Relaxed structures from a DFT study of Mn substituting for Co at the Σ11 (113)[1-10] symmetric tilt grain boundary in fluorite CoSi2

They can include metastable forms and reference structures, such as a clean host or a free molecule. Learned potentials proposed many of the starting structures, and made any amorphous part.

A periodic cell (Co31MnSi64, net moment 2.1 μB), relaxed in r2SCAN:
96
Lattice="10.6311 0 0 0 10.6311 0 0 0 10.6311" pbc="T T T"
Si 1.322 1.328 1.327
Si 9.307 1.335 1.331
Si 1.323 3.995 1.333
Si 3.984 3.991 1.327
Si 6.645 3.996 1.331
Si 9.306 3.988 1.329
Si 1.324 6.638 1.329
Si 3.983 6.641 1.331
Si 6.646 6.636 1.327
Si 9.306 6.642 1.333
Si 1.321 9.303 1.331
Si 9.308 9.298 1.327
Si 3.95 1.368 1.364
Si 6.679 1.362 1.362
Si 3.951 9.263 1.362
Si 6.679 9.271 1.365
Co 2.646 0 2.667
Co 7.986 0.001 2.669
Co 0 2.66 2.657
Co 5.314 2.67 2.668
Co 2.655 5.316 2.657
Co 7.974 5.315 2.657
Co -0.001 7.972 2.657
Co 5.315 7.962 2.668
Si 1.324 1.336 3.991
Si 3.984 1.329 3.99
Si 6.645 1.335 3.993
Si 9.307 1.331 3.988
Si 1.326 3.986 3.985
Si 3.981 3.994 3.991
Si 6.648 3.989 3.987
Si 9.303 3.992 3.988
Si 1.325 6.645 3.988
Si 3.983 6.637 3.987
Si 6.648 6.643 3.991
Si 9.304 6.64 3.985
Si 1.325 9.296 3.987
Si 3.983 9.303 3.993
Si 6.647 9.298 3.99
Si 9.306 9.301 3.991
Co -0.001 0.001 5.313
Co 5.315 0.001 5.314
Co 2.655 2.66 5.314
Co 7.975 2.66 5.314
Co -0.001 5.316 5.314
Co 5.315 5.316 5.314
Co 2.655 7.972 5.313
Co 7.975 7.972 5.313
Si 1.324 1.331 6.636
Si 3.983 1.334 6.638
Si 6.646 1.329 6.634
Si 9.305 1.336 6.64
Si 1.326 3.992 6.642
Si 3.982 3.989 6.636
Si 6.647 3.995 6.64
Si 9.304 3.987 6.639
Si 1.327 6.64 6.639
Si 3.981 6.643 6.64
Si 6.648 6.637 6.636
Si 9.303 6.645 6.642
Si 1.322 9.301 6.639
Si 3.985 9.297 6.634
Si 6.646 9.303 6.637
Si 9.306 9.296 6.636
Co 2.644 0 7.958
Co 7.983 0.001 7.96
Co -0.001 2.66 7.97
Co 5.315 2.67 7.959
Co 2.655 5.316 7.97
Co 7.975 5.316 7.97
Co 5.315 7.962 7.959
Co 10.63 7.972 7.97
Si 1.321 1.334 9.3
Si 9.308 1.329 9.296
Si 3.951 1.361 9.262
Si 6.678 1.368 9.266
Si 1.324 3.989 9.294
Si 3.983 3.996 9.3
Si 6.646 3.991 9.296
Si 9.306 3.994 9.298
Si 1.323 6.644 9.298
Si 3.985 6.636 9.296
Si 6.645 6.641 9.3
Si 9.306 6.637 9.294
Si 1.322 9.297 9.296
Si 3.95 9.27 9.265
Si 6.68 9.263 9.263
Si 9.307 9.304 9.3
Co -0.001 0 10.629
Mn 5.315 0 10.629
Co 2.645 2.67 10.629
Co 7.984 2.669 10.629
Co -0.001 5.316 10.629
Co 5.315 5.316 10.629
Co 2.646 7.963 10.629
Co 7.984 7.962 10.629

A periodic cell (Co59MnSi120, net moment 1.8 μB), relaxed in r2SCAN with the first 26 atoms held:
180
Lattice="9.3966 6.233 0 -5.638 6.233 0 0 0 24.167" pbc="T T T"
Si -1.751 3.025 0.036
Si 1.753 2.995 0.038
Si 3.632 9.229 0.038
Si 0.128 9.258 0.036
Si -3.774 4.719 1.103
Si 3.744 4.719 1.103
Si 0.012 4.784 1.135
Si 1.891 11.017 1.135
Si -1.89 6.442 1.382
Si 5.627 6.442 1.382
Si 0.009 0.153 1.489
Si 1.889 6.386 1.489
Si 1.903 6.186 22.574
Si 3.783 12.419 22.574
Si -1.891 6.326 22.694
Si 5.626 6.326 22.694
Co -0.003 2.228 22.853
Co 1.876 8.461 22.853
Si -3.765 4.527 23.04
Si 3.752 4.527 23.04
Si -0.001 4.692 23.037
Si 1.878 10.925 23.037
Co -3.831 6.83 24.094
Co 3.687 6.83 24.094
Co 0.06 6.886 24.142
Co 7.578 6.886 24.142
Co -1.872 4.107 2.032
Co 5.643 4.107 2.032
Co 1.87 4.043 2.055
Co 3.749 10.277 2.054
Si 1.881 1.764 2.293
Si -0.002 8.029 2.286
Si 3.761 7.997 2.286
Si 7.517 8.029 2.288
Si -0.011 3.484 3.291
Si 3.768 3.483 3.276
Si 1.867 9.717 3.289
Si 5.647 9.715 3.273
Co 5.64 7.434 3.45
Co -0.003 1.205 3.485
Co -1.875 7.434 3.453
Co 1.877 7.439 3.478
Si -1.878 5.189 4.059
Si 1.878 5.182 4.054
Si 5.638 5.189 4.058
Si 3.756 11.416 4.052
Si -3.752 6.869 4.728
Si -0.003 6.876 4.737
Si 3.762 6.865 4.719
Si 7.508 6.874 4.736
Co -3.757 4.614 5.253
Co 0.001 4.623 5.267
Co 3.759 4.617 5.258
Co 1.874 10.853 5.264
Si -1.873 8.544 5.548
Si 5.636 8.54 5.542
Si -0.007 2.317 5.557
Si 1.881 8.546 5.551
Si -1.879 4.041 6.442
Si 1.881 4.036 6.447
Si 5.631 4.042 6.449
Si 3.757 10.269 6.427
Co 1.88 1.733 6.733
Co 0.009 7.973 6.749
Co 3.759 7.955 6.724
Co 7.504 7.971 6.751
Si -3.757 5.715 7.254
Si 0.014 5.716 7.268
Si 3.749 5.709 7.265
Si 7.512 5.717 7.261
Si 0 1.159 7.922
Si -1.878 7.396 7.924
Si 1.883 7.397 7.962
Si 5.627 7.399 7.96
Co 1.883 5.141 8.536
Co -1.863 5.159 8.514
Co 5.616 5.155 8.526
Co 3.758 11.379 8.501
Si -1.901 2.876 8.726
Si 1.888 2.86 8.721
Si 0.008 9.097 8.732
Si 3.761 9.066 8.669
Si 3.765 4.536 9.725
Si -3.678 4.593 9.687
Si -0.01 4.574 9.715
Si 1.802 10.821 9.673
Co -0.019 2.273 9.943
Co -1.862 8.449 9.963
Co 1.922 8.535 9.996
Co 5.595 8.519 10.008
Si -0.01 0.045 10.487
Si -1.875 6.142 10.597
Si 1.887 6.149 10.552
Si 5.636 6.127 10.604
Co 3.757 10.246 10.763
Si 1.875 1.668 10.918
Si 0.037 7.856 10.915
Si 7.489 7.873 10.917
Si 3.753 7.761 10.953
Si 3.808 3.241 11.986
Si -0.052 3.278 11.981
Co 3.759 5.598 12.039
Co -3.84 5.65 12.008
Co 0.015 5.666 12.018
Co 7.592 5.662 12.036
Si 2.003 9.486 12.105
Si 5.505 9.478 12.106
Si 1.864 1.446 13.198
Mn 1.874 3.909 13.178
Si 3.772 7.726 13.218
Si -0.022 7.824 13.165
Si 7.548 7.822 13.164
Si -1.888 6.079 13.47
Si 5.675 6.074 13.491
Si 1.863 6.201 13.558
Si 3.744 12.364 13.568
Co 0.024 2.254 14.121
Co -1.912 8.44 14.104
Co 1.879 8.442 14.121
Co 5.651 8.416 14.111
Si -3.762 4.482 14.365
Si -0.074 4.513 14.428
Si 3.839 4.494 14.412
Si 1.883 10.73 14.367
Si 1.885 2.734 15.434
Si -1.886 2.789 15.362
Si -0.003 9.015 15.362
Si 3.768 9.014 15.368
Co 1.884 5.045 15.557
Co -1.906 5.081 15.552
Co 5.661 5.067 15.563
Co 3.762 11.296 15.561
Si 0 1.08 16.124
Si -1.882 7.312 16.132
Si 1.884 7.299 16.136
Si 5.64 7.309 16.135
Si -3.767 5.608 16.847
Si -0.001 5.62 16.814
Si 3.765 5.609 16.836
Si 7.528 5.623 16.822
Co 0 7.867 17.329
Co 3.759 7.862 17.339
Co 7.522 7.876 17.33
Co 1.879 1.62 17.367
Si -1.892 3.947 17.637
Si 1.884 3.939 17.649
Si 5.639 3.94 17.642
Si 3.764 10.166 17.64
Si -0.002 2.203 18.524
Si -1.873 8.427 18.532
Si 1.879 8.437 18.516
Si 5.642 8.429 18.526
Co -0.001 4.515 18.809
Co 1.883 10.747 18.815
Co -3.76 4.493 18.858
Co 3.76 4.495 18.85
Si -3.767 6.747 19.349
Si 0.006 6.759 19.332
Si 3.754 6.754 19.335
Si 7.525 6.759 19.328
Si -1.872 5.063 20.045
Si 1.874 5.063 20.041
Si 5.645 5.063 20.043
Si 3.753 11.296 20.044
Co -0.003 1.078 20.595
Co -1.876 7.298 20.594
Co 1.88 7.309 20.59
Co 5.642 7.297 20.591
Si -0.008 3.395 20.759
Si 3.765 3.356 20.825
Si 1.873 9.626 20.761
Si 5.643 9.586 20.826
Si 1.952 1.626 21.77
Si -0.078 7.881 21.785
Si 3.831 7.859 21.766
Si 7.436 7.882 21.786
Co 1.849 3.91 22.081
Co -1.854 3.962 22.096
Co 5.663 3.963 22.095
Co 3.729 10.142 22.083

A periodic cell (Co59MnSi120, net moment 0.1 μB), relaxed in r2SCAN with the first 26 atoms held:
180
Lattice="9.3966 6.233 0 -5.638 6.233 0 0 0 24.167" pbc="T T T"
Si -1.751 3.025 0.036
Si 1.753 2.995 0.038
Si 3.632 9.229 0.038
Si 0.128 9.258 0.036
Si -3.774 4.719 1.103
Si 3.744 4.719 1.103
Si 0.012 4.784 1.135
Si 1.891 11.017 1.135
Si -1.89 6.442 1.382
Si 5.627 6.442 1.382
Si 0.009 0.153 1.489
Si 1.889 6.386 1.489
Si 1.903 6.186 22.574
Si 3.783 12.419 22.574
Si -1.891 6.326 22.694
Si 5.626 6.326 22.694
Co -0.003 2.228 22.853
Co 1.876 8.461 22.853
Si -3.765 4.527 23.04
Si 3.752 4.527 23.04
Si -0.001 4.692 23.037
Si 1.878 10.925 23.037
Co -3.831 6.83 24.094
Co 3.687 6.83 24.094
Co 0.06 6.886 24.142
Co 7.578 6.886 24.142
Co -1.873 4.11 2.032
Co 5.644 4.109 2.033
Co 1.87 4.045 2.055
Co 3.748 10.278 2.056
Si 1.883 1.766 2.289
Si -0.002 8.032 2.286
Si 3.762 7.999 2.288
Si 7.516 8.033 2.287
Si -0.012 3.491 3.292
Si 3.768 3.489 3.276
Si 1.867 9.727 3.294
Si 5.648 9.722 3.276
Co -0.002 1.213 3.481
Co -1.875 7.441 3.453
Co 1.876 7.448 3.483
Co 5.643 7.441 3.451
Si 1.877 5.192 4.048
Si -1.878 5.198 4.057
Si 5.64 5.198 4.057
Si 3.757 11.425 4.05
Si -3.753 6.878 4.724
Si -0.007 6.891 4.746
Si 3.764 6.877 4.721
Si 7.512 6.891 4.744
Co -3.758 4.627 5.255
Co -0.002 4.636 5.264
Co 3.758 4.627 5.252
Co 1.879 10.87 5.269
Si -1.876 8.553 5.548
Si 5.645 8.552 5.545
Si -0.004 2.327 5.554
Si 1.873 8.561 5.555
Si -1.882 4.059 6.445
Si 1.879 4.052 6.431
Si 5.635 4.06 6.441
Si 3.76 10.287 6.434
Co 1.878 1.74 6.728
Co 3.76 7.975 6.72
Co -0.004 7.996 6.768
Co 7.518 7.993 6.76
Si 3.749 5.732 7.248
Si -3.768 5.73 7.254
Si 0.007 5.738 7.258
Si 7.525 5.736 7.271
Si 1.884 7.419 7.943
Si 5.635 7.422 7.95
Si 0 1.185 7.958
Si -1.887 7.424 7.959
Co -1.884 5.188 8.509
Co 1.881 5.172 8.51
Co 5.63 5.187 8.502
Co 3.761 11.401 8.517
Si -1.884 2.889 8.741
Si 1.888 2.855 8.675
Si -0.005 9.134 8.745
Si 3.765 9.085 8.672
Si -3.675 4.592 9.707
Si -0.075 4.624 9.685
Si 3.838 4.601 9.706
Si 1.798 10.861 9.721
Co 0.03 2.346 9.987
Co -1.906 8.518 10.017
Co 5.62 8.514 9.994
Co 1.909 8.552 9.982
Si -0.041 0.046 10.509
Si 1.856 6.288 10.494
Si 5.649 6.149 10.628
Si -1.871 6.154 10.612
Co 1.876 4.007 10.765
Co 3.778 10.204 10.76
Si 3.765 7.786 10.946
Si 7.524 7.921 10.947
Si 1.869 1.548 10.951
Si 0.008 7.943 10.951
Co 0.066 5.647 12.012
Mn 7.586 5.65 12.01
Si 0.087 3.246 12.115
Si 3.621 3.228 12.118
Co -3.804 5.583 12.058
Co 3.651 5.613 12.062
Si 5.566 9.443 12.112
Si 1.945 9.49 12.113
Si 1.857 1.469 13.219
Si 3.749 7.715 13.221
Si 0.015 7.764 13.186
Si 7.525 7.757 13.197
Si -1.873 6.045 13.464
Si 5.65 6.045 13.459
Si 1.864 6.101 13.576
Si 3.743 12.332 13.576
Co 0.006 2.219 14.145
Co -1.889 8.377 14.11
Co 1.887 8.421 14.146
Co 5.626 8.389 14.129
Si 1.881 10.727 14.338
Si -3.765 4.463 14.364
Si -0.002 4.495 14.365
Si 3.762 4.459 14.361
Si -1.892 2.759 15.363
Si 1.894 2.761 15.374
Si -0.01 8.998 15.355
Si 3.76 9 15.376
Co -1.885 5.044 15.534
Co 5.631 5.043 15.539
Co 1.886 5.037 15.569
Co 3.767 11.274 15.582
Si -0.004 1.059 16.131
Si -1.883 7.287 16.135
Si 1.882 7.29 16.14
Si 5.639 7.286 16.138
Si -3.749 5.591 16.832
Si -0.006 5.602 16.805
Si 3.765 5.589 16.832
Si 7.511 5.602 16.799
Co 1.88 1.613 17.344
Co 3.762 7.843 17.349
Co -0.003 7.854 17.334
Co 7.515 7.854 17.341
Si -1.885 3.928 17.631
Si 1.884 3.921 17.639
Si 5.632 3.929 17.633
Si 3.764 10.151 17.644
Si -0.001 2.192 18.516
Si -1.877 8.419 18.526
Si 1.878 8.427 18.514
Si 5.641 8.419 18.529
Co -0.001 4.503 18.809
Co 1.879 10.736 18.808
Co -3.755 4.484 18.853
Co 3.758 4.483 18.853
Si -3.767 6.741 19.336
Si 0.007 6.746 19.332
Si 3.751 6.739 19.34
Si 7.525 6.745 19.332
Si -1.872 5.054 20.041
Si 1.873 5.054 20.038
Si 5.644 5.054 20.039
Si 3.754 11.288 20.036
Co 0 1.071 20.593
Co -1.877 7.291 20.59
Co 1.879 7.305 20.59
Co 5.641 7.291 20.592
Si 3.764 3.349 20.826
Si -0.007 3.388 20.759
Si 1.872 9.621 20.759
Si 5.644 9.581 20.826
Si 1.951 1.624 21.766
Si -0.08 7.879 21.783
Si 3.831 7.857 21.767
Si 7.438 7.88 21.783
Co 1.85 3.908 22.081
Co -1.854 3.961 22.096
Co 5.663 3.96 22.096
Co 3.729 10.142 22.081

A periodic cell (Co59MnSi120, net moment 2.5 μB), relaxed in r2SCAN with the first 26 atoms held:
180
Lattice="9.3966 6.233 0 -5.638 6.233 0 0 0 24.167" pbc="T T T"
Si -1.751 3.025 0.036
Si 1.753 2.995 0.038
Si 3.632 9.229 0.038
Si 0.128 9.258 0.036
Si -3.774 4.719 1.103
Si 3.744 4.719 1.103
Si 0.012 4.784 1.135
Si 1.891 11.017 1.135
Si -1.89 6.442 1.382
Si 5.627 6.442 1.382
Si 0.009 0.153 1.489
Si 1.889 6.386 1.489
Si 1.903 6.186 22.574
Si 3.783 12.419 22.574
Si -1.891 6.326 22.694
Si 5.626 6.326 22.694
Co -0.003 2.228 22.853
Co 1.876 8.461 22.853
Si -3.765 4.527 23.04
Si 3.752 4.527 23.04
Si -0.001 4.692 23.037
Si 1.878 10.925 23.037
Co -3.831 6.83 24.094
Co 3.687 6.83 24.094
Co 0.06 6.886 24.142
Co 7.578 6.886 24.142
Co -1.873 4.109 2.03
Co 5.645 4.109 2.03
Co 1.87 4.045 2.053
Co 3.75 10.278 2.053
Si 1.882 1.766 2.287
Si -0.001 8.032 2.284
Si 3.762 8 2.287
Si 7.516 8.032 2.284
Si -0.013 3.49 3.287
Si 3.768 3.489 3.271
Si 1.868 9.724 3.287
Si 5.647 9.725 3.275
Co -1.875 7.442 3.45
Co -0.004 1.214 3.481
Co 1.876 7.447 3.48
Co 5.642 7.443 3.451
Si 1.876 5.193 4.045
Si 3.759 11.426 4.045
Si -1.88 5.199 4.052
Si 5.64 5.2 4.051
Si -3.753 6.88 4.718
Si -0.006 6.891 4.741
Si 3.764 6.88 4.719
Si 7.511 6.892 4.743
Co 3.758 4.628 5.244
Co -3.758 4.631 5.253
Co -0.005 4.635 5.255
Co 1.881 10.87 5.255
Si -1.876 8.554 5.541
Si 1.874 8.563 5.548
Si 5.642 8.556 5.545
Si -0.005 2.33 5.55
Si -1.882 4.064 6.442
Si 1.878 4.05 6.417
Si 5.637 4.059 6.427
Si 3.759 10.291 6.429
Co 1.878 1.742 6.721
Co 3.756 7.98 6.721
Co -0.002 7.995 6.76
Co 7.517 8 6.762
Si 0.004 5.738 7.245
Si 3.749 5.736 7.235
Si 7.531 5.744 7.242
Si -3.765 5.732 7.252
Si -1.885 7.418 7.94
Si 1.884 7.426 7.947
Si 5.63 7.432 7.946
Si 0.003 1.192 7.95
Co -1.877 5.188 8.51
Co 1.875 5.166 8.49
Co 5.643 5.194 8.477
Co 3.758 11.412 8.516
Si 1.882 2.847 8.67
Si -1.882 2.9 8.737
Si -0.011 9.132 8.731
Si 3.76 9.098 8.667
Si 3.841 4.57 9.631
Si -3.684 4.611 9.698
Si -0.064 4.61 9.676
Si 1.807 10.871 9.671
Co 0.022 2.328 10.001
Co -1.903 8.489 9.997
Co 5.607 8.538 9.994
Co 1.896 8.598 9.982
Si 1.855 6.306 10.445
Si -0.034 0.054 10.503
Si -1.854 6.142 10.619
Si 5.634 6.177 10.564
Co 1.904 4.001 10.746
Co 3.755 10.233 10.779
Si 1.879 1.544 10.944
Si 3.747 7.796 10.934
Si 0.012 7.947 10.953
Si 7.508 7.952 10.952
Co -3.81 5.599 12.049
Co 0.112 5.649 12.015
Co 7.56 5.655 12.014
Si 3.64 3.159 12.126
Si 0.145 3.254 12.116
Mn 3.674 5.591 12.056
Si 1.968 9.498 12.123
Si 5.537 9.468 12.117
Si 1.869 1.458 13.219
Si 3.738 7.742 13.223
Si 0.018 7.763 13.191
Si 7.519 7.776 13.185
Si -1.855 6.024 13.455
Si 5.635 6.085 13.535
Si 1.873 6.133 13.64
Si 3.74 12.332 13.562
Co 0.008 2.2 14.129
Co -1.887 8.328 14.133
Co 5.629 8.408 14.127
Co 1.878 8.468 14.152
Si 3.76 4.42 14.387
Si -3.76 4.473 14.37
Si 0.006 4.478 14.381
Si 1.865 10.739 14.38
Si -1.882 2.764 15.364
Si 1.892 2.755 15.377
Si -0.021 8.994 15.371
Si 3.766 9.003 15.386
Co -1.879 5.042 15.537
Co 1.88 5.032 15.597
Co 5.629 5.041 15.569
Co 3.757 11.281 15.566
Si 0.001 1.064 16.134
Si 1.882 7.295 16.139
Si 5.631 7.289 16.139
Si -1.882 7.278 16.163
Si -3.754 5.589 16.83
Si -0.009 5.602 16.819
Si 3.762 5.594 16.846
Si 7.513 5.607 16.819
Co -0.001 7.852 17.345
Co 7.516 7.856 17.336
Co 1.878 1.611 17.353
Co 3.761 7.852 17.352
Si -1.885 3.929 17.634
Si 5.631 3.924 17.648
Si 3.763 10.16 17.642
Si 1.886 3.913 17.655
Si -0.003 2.192 18.52
Si -1.878 8.419 18.534
Si 1.88 8.426 18.521
Si 5.641 8.42 18.53
Co -0.003 4.501 18.816
Co 1.881 10.735 18.817
Co -3.757 4.485 18.852
Co 3.76 4.483 18.862
Si -3.767 6.741 19.343
Si 0.008 6.744 19.339
Si 3.751 6.741 19.34
Si 7.524 6.746 19.333
Si -1.874 5.054 20.045
Si 1.873 5.055 20.041
Si 5.646 5.056 20.045
Si 3.755 11.288 20.04
Co -0.002 1.07 20.593
Co -1.877 7.29 20.594
Co 1.879 7.303 20.595
Co 5.641 7.292 20.592
Si 3.764 3.346 20.831
Si -0.008 3.386 20.763
Si 1.873 9.62 20.764
Si 5.644 9.582 20.826
Si 1.951 1.624 21.767
Si -0.08 7.879 21.787
Si 3.831 7.858 21.767
Si 7.437 7.878 21.786
Co 1.85 3.908 22.083
Co -1.854 3.959 22.097
Co 5.663 3.96 22.098
Co 3.729 10.142 22.083

A periodic cell (Co59MnSi120, net moment 0.6 μB), relaxed in r2SCAN with the first 26 atoms held:
180
Lattice="9.3966 6.233 0 -5.638 6.233 0 0 0 24.167" pbc="T T T"
Si -1.751 3.025 0.036
Si 1.753 2.995 0.038
Si 3.632 9.229 0.038
Si 0.128 9.258 0.036
Si -3.774 4.719 1.103
Si 3.744 4.719 1.103
Si 0.012 4.784 1.135
Si 1.891 11.017 1.135
Si -1.89 6.442 1.382
Si 5.627 6.442 1.382
Si 0.009 0.153 1.489
Si 1.889 6.386 1.489
Si 1.903 6.186 22.574
Si 3.783 12.419 22.574
Si -1.891 6.326 22.694
Si 5.626 6.326 22.694
Co -0.003 2.228 22.853
Co 1.876 8.461 22.853
Si -3.765 4.527 23.04
Si 3.752 4.527 23.04
Si -0.001 4.692 23.037
Si 1.878 10.925 23.037
Co -3.831 6.83 24.094
Co 3.687 6.83 24.094
Co 0.06 6.886 24.142
Co 7.578 6.886 24.142
Co -1.873 4.111 2.031
Co 5.645 4.111 2.032
Co 1.869 4.045 2.053
Co 3.749 10.28 2.057
Si 1.88 1.766 2.285
Si -0.003 8.034 2.284
Si 3.763 8.001 2.286
Si 7.519 8.033 2.284
Si -0.013 3.495 3.291
Si 3.767 3.493 3.274
Si 1.867 9.729 3.293
Si 5.649 9.726 3.275
Co -1.878 7.444 3.448
Co 5.646 7.443 3.448
Co -0.002 1.216 3.483
Co 1.875 7.45 3.478
Si 1.876 5.195 4.045
Si -1.878 5.202 4.054
Si 5.642 5.2 4.056
Si 3.757 11.428 4.051
Si -3.754 6.885 4.725
Si -0.008 6.893 4.735
Si 3.765 6.878 4.705
Si 7.514 6.895 4.747
Co 3.758 4.633 5.249
Co -3.756 4.636 5.253
Co -0.002 4.64 5.263
Co 1.878 10.875 5.267
Si -1.883 8.56 5.539
Si 5.656 8.562 5.539
Si -0.004 2.333 5.553
Si 1.875 8.567 5.55
Si -1.88 4.07 6.444
Si 1.879 4.066 6.43
Si 5.631 4.069 6.446
Si 3.762 10.289 6.433
Co 1.878 1.756 6.729
Co -0.016 8.002 6.743
Co 3.774 7.972 6.695
Co 7.521 8.005 6.767
Si -3.769 5.742 7.248
Si 3.746 5.739 7.244
Si 0.008 5.75 7.255
Si 7.524 5.744 7.263
Si 1.882 7.432 7.915
Si 0.004 1.197 7.956
Si -1.885 7.437 7.961
Si 5.636 7.44 7.951
Co -1.885 5.197 8.504
Co 1.881 5.18 8.516
Co 5.626 5.208 8.507
Co 3.761 11.413 8.516
Si -1.88 2.906 8.742
Si 1.879 2.866 8.679
Si -0.028 9.13 8.738
Si 3.779 9.081 8.666
Si -3.673 4.602 9.702
Si -0.075 4.634 9.687
Si 3.84 4.605 9.712
Si 1.796 10.868 9.714
Co 0.031 2.347 10
Co -1.933 8.529 10.018
Co 5.632 8.526 10.018
Mn 1.91 8.565 9.965
Si -0.022 0.063 10.497
Si 1.844 6.306 10.534
Si -1.872 6.165 10.611
Si 5.65 6.162 10.621
Co 1.876 4.036 10.774
Co 3.787 10.258 10.78
Si 1.871 1.56 10.965
Si 3.765 7.794 10.956
Si -0.01 7.967 10.954
Si 7.532 7.957 10.963
Co 0.047 5.632 12.043
Co 7.602 5.667 12.023
Si 3.645 3.222 12.124
Si 0.107 3.251 12.128
Co -3.816 5.6 12.068
Co 3.717 5.588 12.086
Si 2.002 9.463 12.104
Si 5.52 9.453 12.129
Si 1.866 1.468 13.227
Si 0.003 7.743 13.194
Si 3.752 7.696 13.227
Si 7.534 7.763 13.197
Si -1.877 6.036 13.478
Si 5.655 6.038 13.473
Si 1.871 6.09 13.568
Si 3.753 12.326 13.576
Co -1.889 8.369 14.127
Co 1.883 8.429 14.138
Co 5.636 8.369 14.128
Co 0.01 2.199 14.15
Si -3.758 4.446 14.377
Si 3.761 4.447 14.374
Si -0.006 4.48 14.38
Si 1.877 10.709 14.357
Si -1.887 2.756 15.369
Si 1.891 2.757 15.381
Si -0.009 8.986 15.362
Si 3.767 8.984 15.378
Co -1.888 5.036 15.549
Co 5.638 5.034 15.54
Co 1.883 5.034 15.569
Co 3.759 11.262 15.566
Si 0 1.05 16.14
Si -1.882 7.278 16.147
Si 1.881 7.286 16.134
Si 5.638 7.276 16.146
Si -3.756 5.585 16.835
Si -0.005 5.599 16.81
Si 3.766 5.585 16.83
Si 7.513 5.596 16.808
Co -0.001 7.849 17.34
Co 7.516 7.847 17.343
Co 1.88 1.608 17.351
Co 3.76 7.84 17.35
Si -1.886 3.922 17.638
Si 1.884 3.916 17.642
Si 5.634 3.922 17.634
Si 3.763 10.147 17.641
Si 0 2.189 18.52
Si -1.877 8.415 18.53
Si 1.879 8.422 18.517
Si 5.64 8.415 18.53
Co 0 4.499 18.812
Co 1.88 10.732 18.812
Co -3.759 4.48 18.855
Co 3.761 4.481 18.851
Si -3.767 6.737 19.341
Si 0.007 6.742 19.335
Si 3.751 6.737 19.341
Si 7.525 6.741 19.337
Si -1.873 5.052 20.042
Si 1.875 5.052 20.037
Si 5.645 5.052 20.041
Si 3.753 11.285 20.039
Co 0 1.069 20.594
Co -1.877 7.289 20.593
Co 1.879 7.302 20.593
Co 5.641 7.289 20.593
Si 3.764 3.347 20.826
Si -0.007 3.386 20.761
Si 1.872 9.618 20.761
Si 5.644 9.579 20.828
Si 1.951 1.624 21.767
Si -0.079 7.879 21.783
Si 3.83 7.856 21.766
Si 7.438 7.878 21.785
Co 1.85 3.908 22.082
Co -1.854 3.959 22.097
Co 5.663 3.96 22.096
Co 3.729 10.141 22.082
